Relaxed structures from a DFT study of these cases:
- the reaction Ru(tmm)(CO)3 → Ru(tmm)(CO)2* + CO* (Ru(tmm)(CO)3 = tricarbonyl(trimethylenemethane)ruthenium) at a full inhibitor layer of pyridine (bound by pyridine → C5H4N* + ½ H2; 4.5 per nm²), less one molecule per cell, on bare TiN(100)
- tricarbonyl(trimethylenemethane)ruthenium adsorbed on a full inhibitor layer of pyridine (bound by pyridine → C5H4N* + ½ H2; 4.5 per nm²), less one molecule per cell, on bare TiN(100)
- the reaction [C5H4N]* + Ru(tmm)(CO)3 → [C5H4N]Ru(tmm)(CO)2* + CO (Ru(tmm)(CO)3 = tricarbonyl(trimethylenemethane)ruthenium) at a full inhibitor layer of pyridine (bound by pyridine → C5H4N* + ½ H2; 4.5 per nm²) on bare TiN(100)
- the reaction [C5H4N]* + Ru(tmm)(CO)3 → [C5H4N]Ru(tmm)(CO)2* + CO (Ru(tmm)(CO)3 = tricarbonyl(trimethylenemethane)ruthenium) at a full inhibitor layer of pyridine (bound by pyridine → C5H4N* + ½ H2; 4.5 per nm²), less one molecule per cell, on bare TiN(100)
- the reaction Ru(tmm)(CO)3 → Ru(tmm)(CO)2* + CO* (Ru(tmm)(CO)3 = tricarbonyl(trimethylenemethane)ruthenium) at a full inhibitor layer of pyridine (bound by pyridine → C5H4N* + ½ H2; 4.5 per nm²) on bare TiN(100)
- tricarbonyl(trimethylenemethane)ruthenium adsorbed on a full inhibitor layer of pyridine (bound by pyridine → C5H4N* + ½ H2; 4.5 per nm²) on bare TiN(100)

They can include metastable forms and reference structures, such as a clean host or a free molecule. Learned potentials proposed many of the starting structures, and made any amorphous part.

A slab (C47H38N88O3RuTi80), relaxed in r2SCAN+rVV10 with the first 80 atoms held:
257
Lattice="13.3585 0 0 0 13.3585 0 0 0 30" pbc="T T F"
N 0 0 6
N 6.679 0 6
Ti 4.676 0.668 6
Ti 11.355 0.668 6
N 2.672 1.336 6
N 9.351 1.336 6
Ti 0.668 2.004 6
Ti 7.347 2.004 6
N 5.343 2.672 6
N 12.023 2.672 6
Ti 3.34 3.34 6
Ti 10.019 3.34 6
N 1.336 4.008 6
N 8.015 4.008 6
Ti 6.011 4.676 6
Ti 12.691 4.676 6
N 4.008 5.343 6
N 10.687 5.343 6
Ti 2.004 6.011 6
Ti 8.683 6.011 6
N 0 6.679 6
N 6.679 6.679 6
Ti 4.676 7.347 6
Ti 11.355 7.347 6
N 2.672 8.015 6
N 9.351 8.015 6
Ti 0.668 8.683 6
Ti 7.347 8.683 6
N 5.343 9.351 6
N 12.023 9.351 6
Ti 3.34 10.019 6
Ti 10.019 10.019 6
N 1.336 10.687 6
N 8.015 10.687 6
Ti 6.011 11.355 6
Ti 12.691 11.355 6
N 4.008 12.023 6
N 10.687 12.023 6
Ti 2.004 12.691 6
Ti 8.683 12.691 6
Ti 0 0 8.112
Ti 6.679 0 8.112
N 4.676 0.668 8.112
N 11.355 0.668 8.112
Ti 2.672 1.336 8.112
Ti 9.351 1.336 8.112
N 0.668 2.004 8.112
N 7.347 2.004 8.112
Ti 5.343 2.672 8.112
Ti 12.023 2.672 8.112
N 3.34 3.34 8.112
N 10.019 3.34 8.112
Ti 1.336 4.008 8.112
Ti 8.015 4.008 8.112
N 6.011 4.676 8.112
N 12.691 4.676 8.112
Ti 4.008 5.343 8.112
Ti 10.687 5.343 8.112
N 2.004 6.011 8.112
N 8.683 6.011 8.112
Ti 0 6.679 8.112
Ti 6.679 6.679 8.112
N 4.676 7.347 8.112
N 11.355 7.347 8.112
Ti 2.672 8.015 8.112
Ti 9.351 8.015 8.112
N 0.668 8.683 8.112
N 7.347 8.683 8.112
Ti 5.343 9.351 8.112
Ti 12.023 9.351 8.112
N 3.34 10.019 8.112
N 10.019 10.019 8.112
Ti 1.336 10.687 8.112
Ti 8.015 10.687 8.112
N 6.011 11.355 8.112
N 12.691 11.355 8.112
Ti 4.008 12.023 8.112
Ti 10.687 12.023 8.112
N 2.004 12.691 8.112
N 8.683 12.691 8.112
Ti 4.675 0.656 10.237
Ti 11.372 0.674 10.22
N 9.349 1.336 10.247
Ti 7.328 2.002 10.226
N 5.336 2.666 10.248
N 12.028 2.681 10.243
Ti 10.022 3.352 10.227
N 8.022 4.014 10.238
Ti 6.03 4.666 10.222
Ti 12.713 4.67 10.226
N 4.002 5.328 10.25
Ti 1.976 6.006 10.226
Ti 8.658 6.038 10.227
N 6.673 6.676 10.242
N 13.355 6.684 10.24
Ti 4.682 7.339 10.231
Ti 11.366 7.374 10.246
N 2.676 8.007 10.249
Ti 0.674 8.68 10.231
Ti 7.362 8.684 10.24
Ti 3.318 10.02 10.231
Ti 10.011 10.037 10.242
N 1.332 10.687 10.239
Ti 12.688 11.348 10.235
Ti 6.025 11.371 10.249
N 4.007 12.016 10.247
N 10.683 12.033 10.243
Ti 1.996 12.699 10.249
Ti 8.671 12.67 10.235
N 6.681 0.001 10.256
N 2.671 1.322 10.265
Ti 0.668 1.994 10.251
Ti 3.328 3.301 10.254
N 1.34 3.993 10.256
N 10.689 5.358 10.25
N 9.358 8.028 10.255
N 5.341 9.354 10.256
N 12.02 9.357 10.26
N 8.012 10.683 10.264
N 13.357 13.356 10.258
N 4.687 0.663 12.233
Ti 9.356 1.355 12.232
Ti 3.999 5.326 12.234
Ti 10.693 5.364 12.234
N 0.672 8.678 12.22
Ti 5.332 9.339 12.245
N 12.677 11.375 12.228
N 11.338 0.731 12.256
N 0.683 1.957 12.317
N 7.389 2.039 12.263
N 5.98 4.643 12.272
N 12.684 4.726 12.267
N 2.023 5.959 12.271
N 8.717 6.04 12.276
N 7.305 8.651 12.28
N 10.048 10.044 12.324
N 1.967 12.657 12.314
Ti 6.695 0.021 12.437
Ti 5.338 2.665 12.365
Ti 12.006 2.703 12.405
N 3.337 3.324 12.449
N 10.023 3.358 12.409
Ti 1.341 3.973 12.379
Ti 8.026 4.025 12.35
Ti 0.011 6.695 12.416
Ti 6.657 6.656 12.411
N 4.668 7.328 12.407
N 11.359 7.355 12.433
Ti 2.683 7.991 12.361
Ti 9.348 8.03 12.371
Ti 12.028 9.375 12.391
N 3.341 10.007 12.41
Ti 1.351 10.671 12.41
Ti 7.995 10.675 12.449
N 6.013 11.347 12.424
Ti 4.014 12.001 12.353
Ti 10.662 12.04 12.404
N 8.679 12.705 12.411
Ti 13.326 13.35 12.394
Ti 2.684 1.291 12.469
N 5.759 2.081 14.425
C 12.689 3.187 14.439
N 0.616 3.671 14.446
N 7.764 4.705 14.39
C 7.03 5.876 14.434
C 0.807 7.058 14.441
N 2.079 7.567 14.412
N 8.961 8.643 14.446
N 12.71 9.812 14.419
C 0.614 10.329 14.428
N 3.786 12.605 14.396
C 11.266 12.588 14.424
C 3.155 0.457 14.515
C 6.486 0.917 14.461
C 8.253 9.822 14.49
N 12.529 13.114 14.466
H 4.759 10.994 15.244
H 8.867 3.263 15.371
H 4.918 3.687 15.412
H 9.86 7.07 15.435
H 3.774 8.186 15.42
C 5.52 2.79 15.532
C 8.299 4.18 15.499
H 2.251 4.338 15.515
C 2.769 7.787 15.538
H 11.003 9.349 15.454
C 4.252 11.933 15.454
C 13.048 0.174 15.623
H 0.699 0.562 15.583
C 1.236 3.961 15.592
C 9.307 7.998 15.564
C 12.018 9.692 15.553
H 9.523 12.142 15.569
C 10.518 12.565 15.601
C 7.054 0.561 15.688
H 11.005 2.721 15.677
C 12.023 3.098 15.662
C 6.78 6.431 15.684
H 12.574 6.446 15.74
C 0.229 6.836 15.691
H 6.219 7.359 15.75
C 7.824 10.257 15.75
C 1.184 10.635 15.663
H 2.188 11.027 15.694
H 7.684 13.042 15.736
C 2.999 0.948 15.817
H 7.191 11.135 15.813
H 2.526 1.912 15.962
C 8.141 4.752 16.747
C 4.093 12.387 16.749
C 12.348 0.135 16.818
C 6.837 1.308 16.838
C 6.024 2.43 16.77
C 0.623 3.823 16.829
C 7.34 5.89 16.844
C 2.232 7.552 16.79
C 9.007 8.479 16.828
C 12.539 10.005 16.793
C 0.486 10.47 16.849
C 11.044 13.024 16.802
C 3.446 0.245 16.929
C 12.658 3.412 16.858
C 0.927 7.082 16.864
C 8.218 9.616 16.921
H 5.819 3.041 17.639
H 8.624 4.312 17.609
O 3.642 4.726 17.604
H 4.461 11.794 17.577
H 12.823 0.492 17.723
H 1.173 4.07 17.727
H 7.443 6.548 17.744
H 2.813 7.756 17.679
H 9.356 7.948 17.706
H 11.922 9.896 17.677
H 10.453 12.993 17.713
H 7.299 1.02 17.778
H 12.133 3.315 17.804
H 0.463 6.906 17.829
H 0.949 10.722 17.798
H 3.309 0.654 17.925
H 7.914 10.004 17.887
C 4.508 5.337 18.052
O 5.038 9.088 18.366
C 5.388 7.998 18.514
Ru 5.924 6.234 18.909
C 6.571 12.074 19.492
H 7.655 4.112 19.759
O 5.797 12.687 20.033
C 6.675 4.458 20.067
H 5.933 3.687 20.236
H 8.5 6.435 20.165
C 7.492 6.713 20.455
C 6.565 5.681 20.793
H 7.381 7.689 20.913
C 5.206 6.138 20.952
H 4.432 5.4 21.121
H 5.034 7.106 21.406

A slab (C40H32N88Ti80), relaxed in r2SCAN+rVV10 with the first 80 atoms held:
240
Lattice="13.3585 0 0 0 13.3585 0 0 0 25" pbc="T T F"
N 0 0 6
N 6.679 0 6
Ti 4.676 0.668 6
Ti 11.355 0.668 6
N 2.672 1.336 6
N 9.351 1.336 6
Ti 0.668 2.004 6
Ti 7.347 2.004 6
N 5.343 2.672 6
N 12.023 2.672 6
Ti 3.34 3.34 6
Ti 10.019 3.34 6
N 1.336 4.008 6
N 8.015 4.008 6
Ti 6.011 4.676 6
Ti 12.691 4.676 6
N 4.008 5.343 6
N 10.687 5.343 6
Ti 2.004 6.011 6
Ti 8.683 6.011 6
N 0 6.679 6
N 6.679 6.679 6
Ti 4.676 7.347 6
Ti 11.355 7.347 6
N 2.672 8.015 6
N 9.351 8.015 6
Ti 0.668 8.683 6
Ti 7.347 8.683 6
N 5.343 9.351 6
N 12.023 9.351 6
Ti 3.34 10.019 6
Ti 10.019 10.019 6
N 1.336 10.687 6
N 8.015 10.687 6
Ti 6.011 11.355 6
Ti 12.691 11.355 6
N 4.008 12.023 6
N 10.687 12.023 6
Ti 2.004 12.691 6
Ti 8.683 12.691 6
Ti 0 0 8.112
Ti 6.679 0 8.112
N 4.676 0.668 8.112
N 11.355 0.668 8.112
Ti 2.672 1.336 8.112
Ti 9.351 1.336 8.112
N 0.668 2.004 8.112
N 7.347 2.004 8.112
Ti 5.343 2.672 8.112
Ti 12.023 2.672 8.112
N 3.34 3.34 8.112
N 10.019 3.34 8.112
Ti 1.336 4.008 8.112
Ti 8.015 4.008 8.112
N 6.011 4.676 8.112
N 12.691 4.676 8.112
Ti 4.008 5.343 8.112
Ti 10.687 5.343 8.112
N 2.004 6.011 8.112
N 8.683 6.011 8.112
Ti 0 6.679 8.112
Ti 6.679 6.679 8.112
N 4.676 7.347 8.112
N 11.355 7.347 8.112
Ti 2.672 8.015 8.112
Ti 9.351 8.015 8.112
N 0.668 8.683 8.112
N 7.347 8.683 8.112
Ti 5.343 9.351 8.112
Ti 12.023 9.351 8.112
N 3.34 10.019 8.112
N 10.019 10.019 8.112
Ti 1.336 10.687 8.112
Ti 8.015 10.687 8.112
N 6.011 11.355 8.112
N 12.691 11.355 8.112
Ti 4.008 12.023 8.112
Ti 10.687 12.023 8.112
N 2.004 12.691 8.112
N 8.683 12.691 8.112
Ti 4.676 0.655 10.237
Ti 11.372 0.675 10.221
N 9.349 1.337 10.248
Ti 7.328 2.002 10.227
N 5.336 2.666 10.245
N 12.028 2.681 10.246
Ti 10.023 3.353 10.23
N 8.023 4.014 10.241
Ti 6.032 4.667 10.221
Ti 12.713 4.669 10.228
N 4.003 5.328 10.248
Ti 1.976 6.006 10.225
Ti 8.66 6.039 10.225
N 6.674 6.676 10.241
N 13.355 6.683 10.243
Ti 4.683 7.339 10.23
Ti 11.367 7.373 10.247
N 2.675 8.007 10.245
Ti 0.673 8.679 10.23
Ti 7.361 8.684 10.239
Ti 3.317 10.02 10.231
Ti 10.01 10.037 10.243
N 1.331 10.686 10.241
Ti 12.687 11.348 10.236
N 4.006 12.016 10.247
N 10.683 12.033 10.243
Ti 1.995 12.698 10.249
Ti 8.671 12.672 10.237
N 6.681 0.002 10.258
N 2.671 1.321 10.265
Ti 0.667 1.993 10.252
Ti 3.328 3.3 10.253
N 1.339 3.993 10.255
N 10.69 5.358 10.25
N 9.358 8.028 10.253
N 5.341 9.355 10.256
N 12.02 9.357 10.258
N 8.011 10.684 10.264
Ti 6.025 11.373 10.25
N 13.356 13.355 10.26
N 4.686 0.663 12.234
Ti 9.358 1.357 12.234
Ti 4.001 5.327 12.23
Ti 10.693 5.366 12.235
N 0.672 8.676 12.219
Ti 5.332 9.34 12.244
N 12.675 11.373 12.23
N 11.338 0.73 12.258
N 0.683 1.956 12.317
N 7.389 2.043 12.266
Ti 8.031 4.029 12.343
N 5.984 4.644 12.278
N 12.685 4.726 12.27
N 2.023 5.96 12.269
N 8.716 6.042 12.276
N 7.303 8.651 12.276
N 10.045 10.042 12.325
N 1.966 12.654 12.313
Ti 6.694 0.027 12.442
Ti 5.337 2.668 12.356
Ti 12.01 2.705 12.41
N 3.337 3.325 12.446
N 10.025 3.36 12.414
Ti 1.343 3.973 12.375
Ti 0.013 6.696 12.422
Ti 6.658 6.657 12.408
N 4.67 7.328 12.406
N 11.359 7.354 12.433
Ti 2.685 7.991 12.35
Ti 9.348 8.031 12.368
Ti 12.025 9.373 12.387
N 3.34 10.007 12.409
Ti 1.349 10.668 12.414
Ti 7.994 10.676 12.446
N 6.012 11.348 12.426
Ti 4.013 11.999 12.352
Ti 10.659 12.038 12.401
N 8.678 12.707 12.412
Ti 13.323 13.347 12.396
Ti 2.682 1.289 12.465
N 5.738 2.095 14.414
C 12.708 3.183 14.449
N 0.635 3.671 14.445
N 7.779 4.738 14.418
N 2.101 7.566 14.398
N 8.932 8.623 14.442
N 12.695 9.791 14.419
C 0.598 10.313 14.431
N 3.781 12.601 14.398
C 11.255 12.577 14.422
C 3.138 0.448 14.511
C 6.464 0.931 14.473
C 7.001 5.871 14.458
C 0.826 7.062 14.453
C 8.246 9.816 14.485
N 12.52 13.098 14.472
H 3.835 8.143 15.35
H 4.772 11.008 15.252
H 8.902 3.317 15.4
H 4.864 3.704 15.364
H 9.748 7.003 15.428
C 5.453 2.802 15.511
C 8.28 4.199 15.531
H 2.28 4.343 15.493
C 2.833 7.751 15.501
H 10.993 9.287 15.451
C 4.247 11.936 15.461
C 13.035 0.145 15.634
H 0.688 0.527 15.601
C 1.266 3.96 15.585
C 9.219 7.944 15.558
C 12.005 9.644 15.553
H 9.498 12.148 15.553
C 10.499 12.557 15.595
C 6.983 0.577 15.723
H 11.042 2.707 15.708
C 12.059 3.085 15.682
C 6.619 6.337 15.718
C 0.287 6.834 15.721
C 7.799 10.245 15.74
C 1.169 10.601 15.67
H 2.173 10.998 15.704
C 2.955 0.93 15.812
H 12.628 6.462 15.799
H 5.974 7.208 15.784
H 7.195 11.144 15.798
H 7.617 13.062 15.795
H 2.462 1.885 15.951
C 12.33 0.104 16.826
C 5.896 2.434 16.768
C 0.671 3.811 16.828
C 7.996 4.697 16.792
C 2.345 7.483 16.767
C 8.877 8.4 16.82
C 12.528 9.944 16.796
C 4.073 12.39 16.755
C 11.023 13.004 16.802
C 3.396 0.233 16.928
C 6.706 1.312 16.868
C 12.708 3.394 16.873
C 7.105 5.757 16.885
C 1.031 7.043 16.875
C 8.13 9.567 16.909
C 0.472 10.418 16.854
H 5.642 3.038 17.629
H 2.968 7.647 17.638
H 4.461 11.82 17.59
H 12.803 0.453 17.736
H 1.225 4.059 17.725
H 8.42 4.224 17.669
H 9.157 7.827 17.694
H 11.915 9.818 17.68
H 10.425 12.978 17.709
H 7.112 1.01 17.828
H 12.196 3.288 17.825
H 0.934 10.661 17.806
H 3.239 0.637 17.923
H 6.817 6.149 17.855
H 0.594 6.857 17.85
H 7.807 9.942 17.875

A slab (C42H34N87O3RuTi80), relaxed in r2SCAN+rVV10 with the first 80 atoms held:
247
Lattice="13.3585 0 0 0 13.3585 0 0 0 30" pbc="T T F"
N 0 0 6
N 6.679 0 6
Ti 4.676 0.668 6
Ti 11.355 0.668 6
N 2.672 1.336 6
N 9.351 1.336 6
Ti 0.668 2.004 6
Ti 7.347 2.004 6
N 5.343 2.672 6
N 12.023 2.672 6
Ti 3.34 3.34 6
Ti 10.019 3.34 6
N 1.336 4.008 6
N 8.015 4.008 6
Ti 6.011 4.676 6
Ti 12.691 4.676 6
N 4.008 5.343 6
N 10.687 5.343 6
Ti 2.004 6.011 6
Ti 8.683 6.011 6
N 0 6.679 6
N 6.679 6.679 6
Ti 4.676 7.347 6
Ti 11.355 7.347 6
N 2.672 8.015 6
N 9.351 8.015 6
Ti 0.668 8.683 6
Ti 7.347 8.683 6
N 5.343 9.351 6
N 12.023 9.351 6
Ti 3.34 10.019 6
Ti 10.019 10.019 6
N 1.336 10.687 6
N 8.015 10.687 6
Ti 6.011 11.355 6
Ti 12.691 11.355 6
N 4.008 12.023 6
N 10.687 12.023 6
Ti 2.004 12.691 6
Ti 8.683 12.691 6
Ti 0 0 8.112
Ti 6.679 0 8.112
N 4.676 0.668 8.112
N 11.355 0.668 8.112
Ti 2.672 1.336 8.112
Ti 9.351 1.336 8.112
N 0.668 2.004 8.112
N 7.347 2.004 8.112
Ti 5.343 2.672 8.112
Ti 12.023 2.672 8.112
N 3.34 3.34 8.112
N 10.019 3.34 8.112
Ti 1.336 4.008 8.112
Ti 8.015 4.008 8.112
N 6.011 4.676 8.112
N 12.691 4.676 8.112
Ti 4.008 5.343 8.112
Ti 10.687 5.343 8.112
N 2.004 6.011 8.112
N 8.683 6.011 8.112
Ti 0 6.679 8.112
Ti 6.679 6.679 8.112
N 4.676 7.347 8.112
N 11.355 7.347 8.112
Ti 2.672 8.015 8.112
Ti 9.351 8.015 8.112
N 0.668 8.683 8.112
N 7.347 8.683 8.112
Ti 5.343 9.351 8.112
Ti 12.023 9.351 8.112
N 3.34 10.019 8.112
N 10.019 10.019 8.112
Ti 1.336 10.687 8.112
Ti 8.015 10.687 8.112
N 6.011 11.355 8.112
N 12.691 11.355 8.112
Ti 4.008 12.023 8.112
Ti 10.687 12.023 8.112
N 2.004 12.691 8.112
N 8.683 12.691 8.112
Ti 4.681 0.657 10.238
Ti 11.369 0.673 10.229
Ti 7.33 2.002 10.229
Ti 10.025 3.349 10.236
N 8.023 4.013 10.244
Ti 6.029 4.668 10.227
Ti 12.717 4.672 10.229
N 10.687 5.348 10.248
Ti 1.98 6.01 10.236
Ti 8.657 6.035 10.223
N 6.67 6.676 10.243
N 13.354 6.677 10.24
Ti 4.673 7.339 10.239
Ti 11.355 7.346 10.235
N 2.677 8.007 10.248
N 9.354 8.026 10.249
Ti 0.682 8.647 10.207
Ti 7.353 8.68 10.242
N 12.016 9.354 10.239
Ti 3.345 10.013 10.232
Ti 9.987 10.044 10.223
N 1.334 10.689 10.234
Ti 6.026 11.375 10.25
Ti 12.667 11.376 10.215
N 10.681 12.034 10.244
Ti 2.008 12.727 10.231
Ti 8.681 12.672 10.243
N 6.685 0.001 10.257
N 13.356 0.001 10.253
N 2.674 1.332 10.259
N 9.351 1.336 10.253
Ti 0.658 1.993 10.255
N 5.337 2.668 10.251
N 12.027 2.679 10.251
Ti 3.328 3.304 10.257
N 1.34 3.995 10.26
N 4.001 5.329 10.257
N 5.345 9.353 10.258
N 8.004 10.684 10.261
N 4.009 12.017 10.251
N 4.689 0.66 12.238
Ti 9.359 1.349 12.24
Ti 4 5.331 12.243
Ti 10.692 5.358 12.235
Ti 12.02 9.351 12.216
Ti 1.342 10.682 12.205
N 11.342 0.708 12.294
N 0.685 1.962 12.319
N 7.392 2.04 12.265
N 5.984 4.646 12.289
N 12.679 4.718 12.28
N 2.016 5.977 12.31
N 8.719 6.042 12.27
N 7.308 8.649 12.29
N 0.65 8.721 12.252
Ti 5.328 9.341 12.251
N 10.046 10.044 12.29
N 12.706 11.316 12.268
N 1.962 12.66 12.293
Ti 6.693 0.012 12.436
Ti 2.683 1.306 12.449
Ti 5.348 2.665 12.368
Ti 12.018 2.687 12.422
N 3.339 3.329 12.445
N 10.024 3.354 12.415
Ti 1.33 3.987 12.384
Ti 8.029 4.03 12.35
Ti 0.007 6.694 12.408
Ti 6.662 6.664 12.41
N 4.668 7.332 12.415
N 11.354 7.357 12.409
Ti 2.664 8.005 12.36
Ti 9.356 8.035 12.361
N 3.328 10.015 12.403
Ti 7.993 10.674 12.441
N 6.009 11.346 12.43
Ti 4.004 12.006 12.36
Ti 10.675 12.021 12.412
N 8.684 12.701 12.418
Ti 13.33 13.341 12.38
N 5.787 2.069 14.425
N 7.804 4.762 14.419
C 7.065 5.922 14.449
C 0.693 7.199 14.45
N 1.938 7.778 14.435
N 9.078 8.725 14.44
N 3.669 12.61 14.415
C 3.134 0.51 14.486
C 6.491 0.89 14.46
C 12.736 3.1 14.468
N 0.606 3.714 14.453
C 8.268 9.835 14.477
C 11.409 12.335 14.453
N 12.643 12.929 14.455
H 8.927 3.345 15.411
H 4.996 3.7 15.41
H 10.177 7.295 15.436
H 3.467 8.731 15.445
H 4.42 10.931 15.35
H 0.891 0.289 15.517
C 5.563 2.782 15.532
C 8.345 4.255 15.53
H 2.158 4.605 15.478
C 2.477 8.294 15.548
C 3.991 11.916 15.513
C 1.199 4.107 15.584
C 9.532 8.16 15.562
C 13.287 13.162 15.601
C 7.042 0.51 15.689
C 12.141 2.873 15.713
C 6.801 6.486 15.698
H 12.404 6.667 15.713
C 0.016 7.151 15.673
H 6.205 7.394 15.75
C 7.786 10.228 15.732
H 9.869 11.524 15.696
C 10.845 11.991 15.684
H 7.665 12.982 15.73
C 2.991 1.064 15.764
H 11.185 2.357 15.75
H 7.064 11.036 15.785
H 2.6 2.071 15.858
C 6.818 1.248 16.845
C 6.04 2.396 16.773
C 0.633 3.903 16.832
C 8.165 4.836 16.775
C 0.551 7.716 16.824
C 1.809 8.306 16.761
C 9.183 8.617 16.823
C 3.814 12.418 16.789
C 12.771 12.814 16.838
C 3.318 0.353 16.91
C 12.758 3.265 16.895
C 7.351 5.958 16.86
C 8.247 9.639 16.905
C 11.519 12.217 16.879
O 3.868 4.953 17.352
H 5.832 3.005 17.642
H 8.632 4.396 17.648
H 2.258 8.786 17.62
H 4.085 11.821 17.65
H 1.149 4.243 17.722
H 9.595 8.14 17.703
H 13.346 13.018 17.733
H 7.247 0.931 17.791
H 7.167 6.435 17.816
H 13.355 7.705 17.757
H 11.073 11.925 17.826
H 3.192 0.805 17.89
H 12.286 3.075 17.853
H 7.89 9.984 17.871
O 5.098 9.233 18.131
C 4.029 5.652 18.242
C 4.793 8.315 18.744
Ru 4.298 6.777 19.766
H 6.62 5.117 19.924
C 2.46 7.243 19.996
O 1.363 7.504 20.194
C 6.353 6.08 20.342
H 7.112 6.852 20.283
H 4.576 4.184 20.931
C 4.351 5.167 21.326
C 5.403 6.132 21.409
C 4.994 7.447 21.791
H 5.721 8.249 21.762
H 3.537 5.219 22.039
H 4.195 7.555 22.514
